Relaxed structures from a DFT study of these cases:
- a single Pt adatom on bare TiN(111), ending in Ti
- a 2-atom Pt cluster on bare TiN(111), ending in Ti
- a 3-atom Pt cluster on bare TiN(111), ending in Ti
- a 4-atom Pt cluster on bare TiN(111), ending in Ti
- a 5-atom Pt cluster on bare TiN(111), ending in Ti
- a 6-atom Pt cluster on bare TiN(111), ending in Ti

They can include metastable forms and reference structures, such as a clean host or a free molecule. Learned potentials proposed many of the starting structures, and made any amorphous part.

A slab (N36O12Pt4Ti48), relaxed in PBEsol with the first 48 atoms held:
100
Lattice="10.3475 0 0 -5.1737 8.9612 0 0 0 26.7" pbc="T T F"
O 1.725 0 2
O 6.898 0 2
O -0.862 1.494 2
O 4.311 1.494 2
O 1.725 2.987 2
O 6.898 2.987 2
O -0.862 4.481 2
O 4.311 4.481 2
O -3.449 5.974 2
O 1.725 5.974 2
O -0.862 7.468 2
O 4.311 7.468 2
Ti 3.449 0 2.95
Ti 8.623 0 2.95
Ti 0.862 1.494 2.95
Ti 6.036 1.494 2.95
Ti -1.725 2.987 2.95
Ti 3.449 2.987 2.95
Ti 0.862 4.481 2.95
Ti 6.036 4.481 2.95
Ti -1.725 5.974 2.95
Ti 3.449 5.974 2.95
Ti -4.312 7.468 2.95
Ti 0.862 7.468 2.95
N 0 0 4.17
N 5.174 0 4.17
N 2.587 1.494 4.17
N 7.761 1.494 4.17
N 0 2.987 4.17
N 5.174 2.987 4.17
N -2.587 4.481 4.17
N 2.587 4.481 4.17
N 0 5.974 4.17
N 5.174 5.974 4.17
N -2.587 7.468 4.17
N 2.587 7.468 4.17
Ti 1.725 0 5.389
Ti 6.898 0 5.389
Ti -0.862 1.494 5.389
Ti 4.311 1.494 5.389
Ti 1.725 2.987 5.389
Ti 6.898 2.987 5.389
Ti -0.862 4.481 5.389
Ti 4.311 4.481 5.389
Ti -3.449 5.974 5.389
Ti 1.725 5.974 5.389
Ti -0.862 7.468 5.389
Ti 4.311 7.468 5.389
N 0.852 1.494 6.611
N 6.038 1.494 6.603
N 3.448 2.989 6.603
N 8.614 2.993 6.614
N 0.862 4.47 6.614
N 6.041 4.49 6.611
N -1.715 5.979 6.614
N 3.459 5.97 6.614
N -4.312 7.479 6.614
N 0.867 7.459 6.611
N -1.726 8.959 6.603
N 3.44 8.955 6.614
Ti 10.326 0.006 7.846
Ti 2.568 1.493 7.823
Ti 7.76 1.494 7.83
Ti -0.021 2.981 7.845
Ti 5.183 3.003 7.823
Ti -2.582 4.502 7.846
Ti 2.587 4.48 7.83
Ti 0.016 5.959 7.846
Ti 5.19 5.99 7.846
Ti 2.592 7.446 7.846
Ti -2.587 7.468 7.829
Ti 0.009 8.945 7.823
N 1.706 0.002 9.046
N 4.311 1.494 9.003
N 1.706 2.985 9.046
N 6.906 3.005 9.046
N 4.323 4.496 9.046
N -0.851 7.452 9.046
N 1.732 8.944 9.046
N 9.455 1.494 9.074
N -0.862 4.481 9.08
N 1.739 5.948 9.074
N -3.434 6 9.074
N 4.311 7.468 9.08
Ti 8.603 0.001 10.147
Ti 8.603 2.987 10.147
Ti 0.873 4.464 10.147
Ti -1.715 5.992 10.147
Ti 3.459 5.957 10.147
Ti -4.301 7.485 10.147
Ti 3.469 0.034 10.175
Ti 0.897 1.494 10.188
Ti 5.997 1.494 10.176
Ti 3.469 2.954 10.176
Ti 6.019 4.451 10.188
Ti 0.845 7.498 10.188
Pt 5.124 0.084 12.054
Pt 2.684 1.492 12.054
Pt 5.123 2.901 12.055
Pt 4.311 1.492 14.117

A slab (N36O12Pt4Ti48, net moment 3 μB), relaxed in r2SCAN+rVV10 with the first 48 atoms held:
100
Lattice="10.3475 0 0 -5.1737 8.9612 0 0 0 26.7" pbc="T T F"
O 1.725 0 2
O 6.898 0 2
O -0.862 1.494 2
O 4.311 1.494 2
O 1.725 2.987 2
O 6.898 2.987 2
O -0.862 4.481 2
O 4.311 4.481 2
O -3.449 5.974 2
O 1.725 5.974 2
O -0.862 7.468 2
O 4.311 7.468 2
Ti 3.449 0 2.95
Ti 8.623 0 2.95
Ti 0.862 1.494 2.95
Ti 6.036 1.494 2.95
Ti -1.725 2.987 2.95
Ti 3.449 2.987 2.95
Ti 0.862 4.481 2.95
Ti 6.036 4.481 2.95
Ti -1.725 5.974 2.95
Ti 3.449 5.974 2.95
Ti -4.312 7.468 2.95
Ti 0.862 7.468 2.95
N 0 0 4.17
N 5.174 0 4.17
N 2.587 1.494 4.17
N 7.761 1.494 4.17
N 0 2.987 4.17
N 5.174 2.987 4.17
N -2.587 4.481 4.17
N 2.587 4.481 4.17
N 0 5.974 4.17
N 5.174 5.974 4.17
N -2.587 7.468 4.17
N 2.587 7.468 4.17
Ti 1.725 0 5.389
Ti 6.898 0 5.389
Ti -0.862 1.494 5.389
Ti 4.311 1.494 5.389
Ti 1.725 2.987 5.389
Ti 6.898 2.987 5.389
Ti -0.862 4.481 5.389
Ti 4.311 4.481 5.389
Ti -3.449 5.974 5.389
Ti 1.725 5.974 5.389
Ti -0.862 7.468 5.389
Ti 4.311 7.468 5.389
N 8.62 0.003 6.625
N 0.862 1.495 6.626
N 6.04 1.494 6.624
N 3.452 2.987 6.619
N 8.622 2.987 6.629
N 0.862 4.479 6.626
N 6.04 4.481 6.624
N -1.727 5.972 6.625
N 3.448 5.976 6.621
N -4.314 7.472 6.623
N 0.86 7.464 6.623
N -1.725 8.959 6.621
Ti 10.33 0.008 7.858
Ti 2.598 1.494 7.853
Ti 7.761 1.494 7.866
Ti -0.006 2.987 7.858
Ti 5.174 2.987 7.862
Ti -2.586 4.48 7.866
Ti 2.598 4.48 7.853
Ti -0.018 5.966 7.858
Ti 5.166 5.976 7.852
Ti -2.587 7.462 7.862
Ti 2.587 7.474 7.862
Ti -0.008 8.96 7.852
N 1.721 0.003 9.067
N 6.905 0 9.082
N 4.333 1.5 9.071
N 9.474 1.5 9.078
N 1.721 2.987 9.072
N 6.901 2.987 9.087
N -0.874 4.475 9.078
N 4.333 4.474 9.071
N -3.442 5.974 9.082
N 1.721 5.971 9.067
N -0.877 7.458 9.078
N 4.297 7.478 9.079
Ti 3.456 0.018 10.211
Ti 0.871 1.493 10.24
Ti 6.045 1.484 10.204
Ti -1.705 2.987 10.199
Ti 3.457 2.987 10.21
Ti 0.871 4.482 10.24
Ti 6.045 4.49 10.205
Ti -1.721 5.998 10.25
Ti 3.456 5.956 10.211
Ti -4.299 7.465 10.217
Ti 0.874 7.472 10.216
Ti 3.452 8.938 10.249
Pt 2.493 1.569 12.101
Pt 2.494 4.403 12.101
Pt 2.466 7.28 12.054
Pt -2.706 7.653 12.055

A slab (N36O12Pt4Ti48), relaxed in RPBE with the first 48 atoms held:
100
Lattice="10.3475 0 0 -5.1737 8.9612 0 0 0 26.7" pbc="T T F"
O 1.725 0 2
O 6.898 0 2
O -0.862 1.494 2
O 4.311 1.494 2
O 1.725 2.987 2
O 6.898 2.987 2
O -0.862 4.481 2
O 4.311 4.481 2
O -3.449 5.974 2
O 1.725 5.974 2
O -0.862 7.468 2
O 4.311 7.468 2
Ti 3.449 0 2.95
Ti 8.623 0 2.95
Ti 0.862 1.494 2.95
Ti 6.036 1.494 2.95
Ti -1.725 2.987 2.95
Ti 3.449 2.987 2.95
Ti 0.862 4.481 2.95
Ti 6.036 4.481 2.95
Ti -1.725 5.974 2.95
Ti 3.449 5.974 2.95
Ti -4.312 7.468 2.95
Ti 0.862 7.468 2.95
N 0 0 4.17
N 5.174 0 4.17
N 2.587 1.494 4.17
N 7.761 1.494 4.17
N 0 2.987 4.17
N 5.174 2.987 4.17
N -2.587 4.481 4.17
N 2.587 4.481 4.17
N 0 5.974 4.17
N 5.174 5.974 4.17
N -2.587 7.468 4.17
N 2.587 7.468 4.17
Ti 1.725 0 5.389
Ti 6.898 0 5.389
Ti -0.862 1.494 5.389
Ti 4.311 1.494 5.389
Ti 1.725 2.987 5.389
Ti 6.898 2.987 5.389
Ti -0.862 4.481 5.389
Ti 4.311 4.481 5.389
Ti -3.449 5.974 5.389
Ti 1.725 5.974 5.389
Ti -0.862 7.468 5.389
Ti 4.311 7.468 5.389
N 8.62 0.003 6.659
N 0.863 1.495 6.659
N 6.038 1.493 6.658
N -1.724 2.987 6.661
N 3.453 2.987 6.656
N 0.863 4.479 6.659
N 6.038 4.481 6.658
N -1.727 5.971 6.659
N 3.448 5.976 6.657
N -4.314 7.471 6.657
N 0.86 7.465 6.657
N -1.726 8.96 6.657
Ti 10.332 0.011 7.915
Ti 2.602 1.492 7.913
Ti 7.76 1.498 7.919
Ti -0.005 2.987 7.916
Ti 5.173 2.987 7.922
Ti 2.602 4.483 7.913
Ti 7.76 4.476 7.919
Ti -0.015 5.964 7.915
Ti 5.163 5.976 7.909
Ti -2.587 7.461 7.917
Ti 2.587 7.475 7.917
Ti -0.011 8.96 7.909
N 1.719 0 9.144
N 1.719 5.974 9.144
N 6.9 0.004 9.158
N 4.332 1.496 9.163
N 9.477 1.502 9.165
N 1.722 2.987 9.152
N 6.901 2.987 9.168
N -0.871 4.472 9.165
N 4.332 4.478 9.163
N -3.447 5.971 9.158
N -0.872 7.459 9.158
N 4.302 7.477 9.158
Ti 3.439 0.009 10.316
Ti 0.883 1.493 10.337
Ti 6.05 1.489 10.291
Ti -1.712 2.987 10.277
Ti 3.447 2.987 10.321
Ti 0.884 4.482 10.338
Ti 6.05 4.486 10.292
Ti -1.728 5.998 10.333
Ti 3.439 5.967 10.316
Ti -4.294 7.465 10.309
Ti 0.879 7.471 10.31
Ti 3.446 8.938 10.334
Pt 2.466 7.343 12.217
Pt -2.707 7.591 12.217
Pt 2.487 1.55 12.269
Pt 2.488 4.423 12.268

A slab (N36O12Pt4Ti48, net moment 5.9 μB), relaxed in r2SCAN+rVV10 with the first 48 atoms held:
100
Lattice="10.3475 0 0 -5.1737 8.9612 0 0 0 26.7" pbc="T T F"
O 1.725 0 2
O 6.898 0 2
O -0.862 1.494 2
O 4.311 1.494 2
O 1.725 2.987 2
O 6.898 2.987 2
O -0.862 4.481 2
O 4.311 4.481 2
O -3.449 5.974 2
O 1.725 5.974 2
O -0.862 7.468 2
O 4.311 7.468 2
Ti 3.449 0 2.95
Ti 8.623 0 2.95
Ti 0.862 1.494 2.95
Ti 6.036 1.494 2.95
Ti -1.725 2.987 2.95
Ti 3.449 2.987 2.95
Ti 0.862 4.481 2.95
Ti 6.036 4.481 2.95
Ti -1.725 5.974 2.95
Ti 3.449 5.974 2.95
Ti -4.312 7.468 2.95
Ti 0.862 7.468 2.95
N 0 0 4.17
N 5.174 0 4.17
N 2.587 1.494 4.17
N 7.761 1.494 4.17
N 0 2.987 4.17
N 5.174 2.987 4.17
N -2.587 4.481 4.17
N 2.587 4.481 4.17
N 0 5.974 4.17
N 5.174 5.974 4.17
N -2.587 7.468 4.17
N 2.587 7.468 4.17
Ti 1.725 0 5.389
Ti 6.898 0 5.389
Ti -0.862 1.494 5.389
Ti 4.311 1.494 5.389
Ti 1.725 2.987 5.389
Ti 6.898 2.987 5.389
Ti -0.862 4.481 5.389
Ti 4.311 4.481 5.389
Ti -3.449 5.974 5.389
Ti 1.725 5.974 5.389
Ti -0.862 7.468 5.389
Ti 4.311 7.468 5.389
N 3.45 0.001 6.619
N 0.855 1.494 6.624
N 6.035 1.494 6.619
N 3.45 2.987 6.619
N 8.616 2.991 6.627
N 0.863 4.473 6.627
N 6.04 4.487 6.624
N -1.718 5.979 6.627
N 3.455 5.97 6.627
N -4.311 7.476 6.627
N 0.866 7.461 6.624
N 3.442 8.958 6.627
Ti 2.569 1.494 7.85
Ti 5.183 3.003 7.85
Ti 0.009 8.946 7.85
Ti 10.333 0.005 7.864
Ti 7.758 1.494 7.851
Ti -0.014 2.982 7.864
Ti -2.584 4.496 7.864
Ti 2.588 4.478 7.851
Ti 0.012 5.964 7.864
Ti 5.185 5.984 7.864
Ti -2.585 7.47 7.851
Ti 2.59 7.453 7.864
N 1.707 0.006 9.074
N 4.311 1.494 9.056
N 9.46 1.494 9.081
N 1.707 2.982 9.074
N 6.902 3.005 9.074
N -0.862 4.481 9.089
N 4.325 4.493 9.074
N -3.437 5.996 9.081
N 1.737 5.953 9.081
N -0.849 7.455 9.074
N 4.311 7.468 9.089
N 1.729 8.943 9.074
Ti 3.459 0.016 10.244
Ti 8.611 0.007 10.204
Ti 0.883 1.494 10.24
Ti 6.017 1.494 10.244
Ti 3.459 2.971 10.244
Ti 8.611 2.981 10.204
Ti 0.874 4.474 10.204
Ti 6.025 4.463 10.24
Ti -1.724 5.988 10.204
Ti 3.449 5.961 10.204
Ti -4.3 7.475 10.204
Ti 0.852 7.486 10.24
Pt 5.14 0.058 12.094
Pt 2.654 1.493 12.094
Pt 5.14 2.928 12.094
Pt 4.311 1.493 14.143

A slab (N36O12Pt4Ti48, net moment 2.2 μB), relaxed in RPBE with the first 48 atoms held:
100
Lattice="10.3475 0 0 -5.1737 8.9612 0 0 0 26.7" pbc="T T F"
O 1.725 0 2
O 6.898 0 2
O -0.862 1.494 2
O 4.311 1.494 2
O 1.725 2.987 2
O 6.898 2.987 2
O -0.862 4.481 2
O 4.311 4.481 2
O -3.449 5.974 2
O 1.725 5.974 2
O -0.862 7.468 2
O 4.311 7.468 2
Ti 3.449 0 2.95
Ti 8.623 0 2.95
Ti 0.862 1.494 2.95
Ti 6.036 1.494 2.95
Ti -1.725 2.987 2.95
Ti 3.449 2.987 2.95
Ti 0.862 4.481 2.95
Ti 6.036 4.481 2.95
Ti -1.725 5.974 2.95
Ti 3.449 5.974 2.95
Ti -4.312 7.468 2.95
Ti 0.862 7.468 2.95
N 0 0 4.17
N 5.174 0 4.17
N 2.587 1.494 4.17
N 7.761 1.494 4.17
N 0 2.987 4.17
N 5.174 2.987 4.17
N -2.587 4.481 4.17
N 2.587 4.481 4.17
N 0 5.974 4.17
N 5.174 5.974 4.17
N -2.587 7.468 4.17
N 2.587 7.468 4.17
Ti 1.725 0 5.389
Ti 6.898 0 5.389
Ti -0.862 1.494 5.389
Ti 4.311 1.494 5.389
Ti 1.725 2.987 5.389
Ti 6.898 2.987 5.389
Ti -0.862 4.481 5.389
Ti 4.311 4.481 5.389
Ti -3.449 5.974 5.389
Ti 1.725 5.974 5.389
Ti -0.862 7.468 5.389
Ti 4.311 7.468 5.389
N 3.449 0 6.654
N 0.856 1.494 6.659
N 6.036 1.494 6.654
N 3.449 2.987 6.654
N 8.615 2.992 6.661
N 0.863 4.472 6.661
N 6.039 4.486 6.659
N -1.717 5.979 6.661
N 3.457 5.97 6.661
N -4.311 7.477 6.661
N 0.865 7.462 6.659
N 3.441 8.957 6.661
Ti 10.329 0.005 7.921
Ti 2.571 1.494 7.911
Ti 7.757 1.494 7.909
Ti -0.018 2.982 7.921
Ti 5.182 3.001 7.911
Ti -2.582 4.499 7.921
Ti 2.589 4.478 7.909
Ti 0.013 5.961 7.921
Ti 5.187 5.988 7.921
Ti 2.592 7.449 7.921
Ti -2.585 7.471 7.908
Ti 0.008 8.947 7.911
N 4.312 1.494 9.126
N 1.706 0.003 9.153
N 9.453 1.494 9.166
N 1.706 2.984 9.153
N 6.905 3.005 9.153
N -0.862 4.481 9.172
N 4.323 4.495 9.153
N 1.741 5.946 9.166
N -3.433 6.002 9.166
N -0.851 7.453 9.153
N 4.311 7.468 9.172
N 1.731 8.944 9.153
Ti 3.466 0.029 10.338
Ti 8.605 0 10.295
Ti 0.874 1.494 10.332
Ti 6.003 1.494 10.339
Ti 3.466 2.959 10.339
Ti 8.605 2.988 10.295
Ti 0.871 4.465 10.295
Ti 6.03 4.471 10.332
Ti -1.715 5.99 10.295
Ti 3.458 5.959 10.295
Ti -4.303 7.484 10.295
Ti 0.857 7.478 10.332
Pt 5.149 0.042 12.248
Pt 2.636 1.493 12.248
Pt 5.149 2.944 12.248
Pt 4.311 1.493 14.348

A slab (N36O12Pt5Ti48), relaxed in PBEsol with the first 48 atoms held:
101
Lattice="10.3475 0 0 -5.1737 8.9612 0 0 0 26.7" pbc="T T F"
O 1.725 0 2
O 6.898 0 2
O -0.862 1.494 2
O 4.311 1.494 2
O 1.725 2.987 2
O 6.898 2.987 2
O -0.862 4.481 2
O 4.311 4.481 2
O -3.449 5.974 2
O 1.725 5.974 2
O -0.862 7.468 2
O 4.311 7.468 2
Ti 3.449 0 2.95
Ti 8.623 0 2.95
Ti 0.862 1.494 2.95
Ti 6.036 1.494 2.95
Ti -1.725 2.987 2.95
Ti 3.449 2.987 2.95
Ti 0.862 4.481 2.95
Ti 6.036 4.481 2.95
Ti -1.725 5.974 2.95
Ti 3.449 5.974 2.95
Ti -4.312 7.468 2.95
Ti 0.862 7.468 2.95
N 0 0 4.17
N 5.174 0 4.17
N 2.587 1.494 4.17
N 7.761 1.494 4.17
N 0 2.987 4.17
N 5.174 2.987 4.17
N -2.587 4.481 4.17
N 2.587 4.481 4.17
N 0 5.974 4.17
N 5.174 5.974 4.17
N -2.587 7.468 4.17
N 2.587 7.468 4.17
Ti 1.725 0 5.389
Ti 6.898 0 5.389
Ti -0.862 1.494 5.389
Ti 4.311 1.494 5.389
Ti 1.725 2.987 5.389
Ti 6.898 2.987 5.389
Ti -0.862 4.481 5.389
Ti 4.311 4.481 5.389
Ti -3.449 5.974 5.389
Ti 1.725 5.974 5.389
Ti -0.862 7.468 5.389
Ti 4.311 7.468 5.389
N 3.442 0 6.611
N 0.861 1.496 6.611
N 6.028 1.496 6.602
N -1.722 2.997 6.605
N 3.441 2.991 6.612
N 0.865 4.484 6.615
N 6.037 4.485 6.609
N -1.715 5.979 6.615
N 3.458 5.972 6.615
N -4.308 7.466 6.615
N 0.864 7.466 6.61
N 3.452 8.955 6.605
Ti 2.578 1.495 7.834
Ti 7.752 1.495 7.791
Ti 0.004 3 7.835
Ti 5.165 2.995 7.831
Ti -2.588 4.491 7.835
Ti 2.581 4.484 7.847
Ti 0.017 5.974 7.842
Ti 5.191 5.975 7.841
Ti -2.592 7.466 7.846
Ti 2.586 7.459 7.833
Ti 5.179 8.949 7.835
Ti -0.009 8.955 7.83
N -0.863 1.496 9.019
N 4.294 1.495 9.046
N 6.891 3.011 9.022
N 1.717 8.942 9.023
N 1.724 3.005 9.063
N -0.857 4.496 9.058
N 4.307 4.487 9.062
N -3.428 5.983 9.068
N 1.744 5.968 9.067
N -0.866 7.465 9.062
N 4.317 7.455 9.057
N -3.449 8.948 9.062
Ti 6.053 1.499 10.112
Ti 3.479 0.004 10.194
Ti 8.616 0.023 10.163
Ti 0.855 1.498 10.179
Ti 3.477 2.991 10.194
Ti 8.614 2.972 10.165
Ti 0.851 4.461 10.187
Ti 6.029 4.476 10.171
Ti -1.719 5.976 10.162
Ti 3.456 5.979 10.159
Ti -4.321 7.498 10.185
Ti 0.856 7.482 10.17
Pt 5.3 0.007 12.006
Pt 10.24 0.09 12.028
Pt -0.113 2.902 12.027
Pt 5.298 2.984 12.006
Pt 7.75 1.494 12.111

A slab (N36O12Pt5Ti48), relaxed in PBEsol with the first 48 atoms held:
101
Lattice="10.3475 0 0 -5.1737 8.9612 0 0 0 26.7" pbc="T T F"
O 1.725 0 2
O 6.898 0 2
O -0.862 1.494 2
O 4.311 1.494 2
O 1.725 2.987 2
O 6.898 2.987 2
O -0.862 4.481 2
O 4.311 4.481 2
O -3.449 5.974 2
O 1.725 5.974 2
O -0.862 7.468 2
O 4.311 7.468 2
Ti 3.449 0 2.95
Ti 8.623 0 2.95
Ti 0.862 1.494 2.95
Ti 6.036 1.494 2.95
Ti -1.725 2.987 2.95
Ti 3.449 2.987 2.95
Ti 0.862 4.481 2.95
Ti 6.036 4.481 2.95
Ti -1.725 5.974 2.95
Ti 3.449 5.974 2.95
Ti -4.312 7.468 2.95
Ti 0.862 7.468 2.95
N 0 0 4.17
N 5.174 0 4.17
N 2.587 1.494 4.17
N 7.761 1.494 4.17
N 0 2.987 4.17
N 5.174 2.987 4.17
N -2.587 4.481 4.17
N 2.587 4.481 4.17
N 0 5.974 4.17
N 5.174 5.974 4.17
N -2.587 7.468 4.17
N 2.587 7.468 4.17
Ti 1.725 0 5.389
Ti 6.898 0 5.389
Ti -0.862 1.494 5.389
Ti 4.311 1.494 5.389
Ti 1.725 2.987 5.389
Ti 6.898 2.987 5.389
Ti -0.862 4.481 5.389
Ti 4.311 4.481 5.389
Ti -3.449 5.974 5.389
Ti 1.725 5.974 5.389
Ti -0.862 7.468 5.389
Ti 4.311 7.468 5.389
N 8.618 0.007 6.612
N 0.862 1.494 6.608
N 6.04 1.493 6.618
N 3.458 2.986 6.612
N 8.622 2.983 6.618
N 0.862 4.475 6.608
N 6.036 4.48 6.616
N -1.728 5.966 6.612
N 3.45 5.977 6.607
N 0.861 7.468 6.608
N 6.033 7.469 6.606
N -1.72 8.959 6.608
Ti 5.179 0.002 7.841
Ti 2.596 1.481 7.823
Ti -0.006 2.983 7.841
Ti 5.191 2.971 7.846
Ti 2.589 4.487 7.821
Ti 7.764 4.457 7.846
Ti 0.005 5.959 7.823
Ti 5.167 5.985 7.833
Ti -2.595 7.469 7.822
Ti 2.587 7.463 7.835
Ti -5.171 8.958 7.835
Ti 7.755 1.503 7.852
N 1.732 2.985 9.033
N 4.317 4.475 9.04
N 1.731 5.981 9.038
N 6.9 5.966 9.04
N -0.865 7.46 9.033
N -3.459 8.958 9.038
N 6.902 0.007 9.065
N 4.32 1.491 9.065
N 9.477 1.494 9.065
N 6.905 2.974 9.092
N -0.865 4.471 9.065
N 4.299 7.489 9.054
Ti 8.618 0.009 10.159
Ti 0.854 1.517 10.162
Ti 6.005 1.462 10.203
Ti -1.683 2.998 10.203
Ti 3.433 3.019 10.179
Ti 0.887 4.488 10.155
Ti 6.025 4.5 10.185
Ti -1.744 6.003 10.179
Ti 3.457 5.971 10.161
Ti 0.845 7.486 10.162
Ti 6.034 7.459 10.161
Ti -1.743 8.944 10.155
Pt 0.277 2.997 12.016
Pt 5.224 5.879 12.049
Pt -0.153 8.721 12.017
Pt 2.741 4.459 12.059
Pt -2.651 7.319 12.059

A slab (N36O12Pt5Ti48), relaxed in PBEsol with the first 48 atoms held:
101
Lattice="10.3475 0 0 -5.1737 8.9612 0 0 0 26.7" pbc="T T F"
O 1.725 0 2
O 6.898 0 2
O -0.862 1.494 2
O 4.311 1.494 2
O 1.725 2.987 2
O 6.898 2.987 2
O -0.862 4.481 2
O 4.311 4.481 2
O -3.449 5.974 2
O 1.725 5.974 2
O -0.862 7.468 2
O 4.311 7.468 2
Ti 3.449 0 2.95
Ti 8.623 0 2.95
Ti 0.862 1.494 2.95
Ti 6.036 1.494 2.95
Ti -1.725 2.987 2.95
Ti 3.449 2.987 2.95
Ti 0.862 4.481 2.95
Ti 6.036 4.481 2.95
Ti -1.725 5.974 2.95
Ti 3.449 5.974 2.95
Ti -4.312 7.468 2.95
Ti 0.862 7.468 2.95
N 0 0 4.17
N 5.174 0 4.17
N 2.587 1.494 4.17
N 7.761 1.494 4.17
N 0 2.987 4.17
N 5.174 2.987 4.17
N -2.587 4.481 4.17
N 2.587 4.481 4.17
N 0 5.974 4.17
N 5.174 5.974 4.17
N -2.587 7.468 4.17
N 2.587 7.468 4.17
Ti 1.725 0 5.389
Ti 6.898 0 5.389
Ti -0.862 1.494 5.389
Ti 4.311 1.494 5.389
Ti 1.725 2.987 5.389
Ti 6.898 2.987 5.389
Ti -0.862 4.481 5.389
Ti 4.311 4.481 5.389
Ti -3.449 5.974 5.389
Ti 1.725 5.974 5.389
Ti -0.862 7.468 5.389
Ti 4.311 7.468 5.389
N 3.453 0.004 6.609
N 8.618 0.003 6.614
N 0.864 1.489 6.612
N 6.037 1.495 6.616
N -1.719 2.983 6.611
N 3.454 2.985 6.614
N 0.865 4.475 6.608
N 6.03 4.483 6.611
N -1.726 5.971 6.608
N 3.444 5.974 6.612
N 0.863 7.473 6.609
N 6.029 7.467 6.608
Ti 0.001 -0.001 7.836
Ti 5.18 0.011 7.845
Ti 2.585 1.487 7.844
Ti 7.755 1.502 7.843
Ti 0.012 2.974 7.84
Ti 5.183 2.987 7.843
Ti 2.586 4.481 7.836
Ti 7.755 4.47 7.821
Ti 0.012 5.967 7.814
Ti 5.156 5.978 7.84
Ti -2.599 7.474 7.814
Ti 2.582 7.462 7.844
N 1.713 0.014 9.049
N -0.859 4.471 9.028
N 1.742 5.971 9.049
N 6.888 5.973 9.028
N -0.863 7.467 9.022
N 6.904 0.008 9.063
N 4.315 1.503 9.063
N 9.483 1.487 9.06
N 1.742 2.975 9.068
N 6.893 2.978 9.066
N 4.307 4.475 9.06
N 4.292 7.477 9.068
Ti 0.848 4.491 10.149
Ti -4.295 7.461 10.149
Ti 8.611 0.011 10.156
Ti 0.84 1.53 10.198
Ti 6.015 1.457 10.189
Ti -1.702 2.993 10.163
Ti 3.464 2.982 10.156
Ti 6.03 4.504 10.163
Ti -1.715 5.991 10.169
Ti 3.492 5.973 10.198
Ti 0.851 7.445 10.179
Ti -1.738 8.94 10.179
Pt -0.11 3.15 12.012
Pt 5.371 5.96 12.012
Pt -0.126 8.743 12.039
Pt -0.087 5.947 12.089
Pt -2.567 7.378 12.089

A slab (N36O12Pt5Ti48), relaxed in PBEsol with the first 48 atoms held:
101
Lattice="10.3475 0 0 -5.1737 8.9612 0 0 0 26.7" pbc="T T F"
O 1.725 0 2
O 6.898 0 2
O -0.862 1.494 2
O 4.311 1.494 2
O 1.725 2.987 2
O 6.898 2.987 2
O -0.862 4.481 2
O 4.311 4.481 2
O -3.449 5.974 2
O 1.725 5.974 2
O -0.862 7.468 2
O 4.311 7.468 2
Ti 3.449 0 2.95
Ti 8.623 0 2.95
Ti 0.862 1.494 2.95
Ti 6.036 1.494 2.95
Ti -1.725 2.987 2.95
Ti 3.449 2.987 2.95
Ti 0.862 4.481 2.95
Ti 6.036 4.481 2.95
Ti -1.725 5.974 2.95
Ti 3.449 5.974 2.95
Ti -4.312 7.468 2.95
Ti 0.862 7.468 2.95
N 0 0 4.17
N 5.174 0 4.17
N 2.587 1.494 4.17
N 7.761 1.494 4.17
N 0 2.987 4.17
N 5.174 2.987 4.17
N -2.587 4.481 4.17
N 2.587 4.481 4.17
N 0 5.974 4.17
N 5.174 5.974 4.17
N -2.587 7.468 4.17
N 2.587 7.468 4.17
Ti 1.725 0 5.389
Ti 6.898 0 5.389
Ti -0.862 1.494 5.389
Ti 4.311 1.494 5.389
Ti 1.725 2.987 5.389
Ti 6.898 2.987 5.389
Ti -0.862 4.481 5.389
Ti 4.311 4.481 5.389
Ti -3.449 5.974 5.389
Ti 1.725 5.974 5.389
Ti -0.862 7.468 5.389
Ti 4.311 7.468 5.389
N 8.624 0.001 6.608
N 0.865 1.487 6.603
N 6.029 1.496 6.613
N -1.727 2.989 6.604
N 3.446 2.987 6.611
N 0.87 4.488 6.603
N 6.033 4.471 6.614
N -1.719 5.973 6.611
N 3.456 5.983 6.613
N 0.863 7.481 6.613
N 6.037 7.461 6.614
N -1.729 8.951 6.615
Ti 5.166 0.013 7.85
Ti 2.589 1.487 7.83
Ti 7.744 1.498 7.828
Ti 0.017 2.993 7.807
Ti 5.156 2.98 7.846
Ti 2.6 4.492 7.83
Ti 7.757 4.484 7.826
Ti 0.018 5.992 7.836
Ti 5.18 5.964 7.849
Ti -2.594 7.444 7.846
Ti 2.582 7.477 7.835
Ti -5.166 8.946 7.835
N 9.483 1.494 9.015
N 1.747 2.989 9.033
N 6.882 2.984 9.05
N -0.856 4.492 9.019
N 6.881 0.006 9.064
N 4.286 1.489 9.077
N 4.315 4.481 9.077
N 1.748 5.996 9.061
N 6.889 5.954 9.074
N -0.861 7.477 9.062
N 4.321 7.456 9.057
N -3.44 8.949 9.053
Ti 3.438 2.985 10.134
Ti 0.838 4.468 10.143
Ti 6.052 4.469 10.145
Ti 3.461 5.987 10.143
Ti 8.633 0.032 10.19
Ti 0.836 1.508 10.175
Ti 6.074 1.488 10.193
Ti -1.702 2.961 10.182
Ti -1.689 5.967 10.166
Ti 0.845 7.428 10.207
Ti -4.33 7.515 10.199
Ti -1.737 8.957 10.159
Pt -0.108 5.799 12.01
Pt -0.052 0.187 12.068
Pt 7.843 1.537 12.053
Pt -0.058 2.963 12.111
Pt 9.435 1.528 14.14
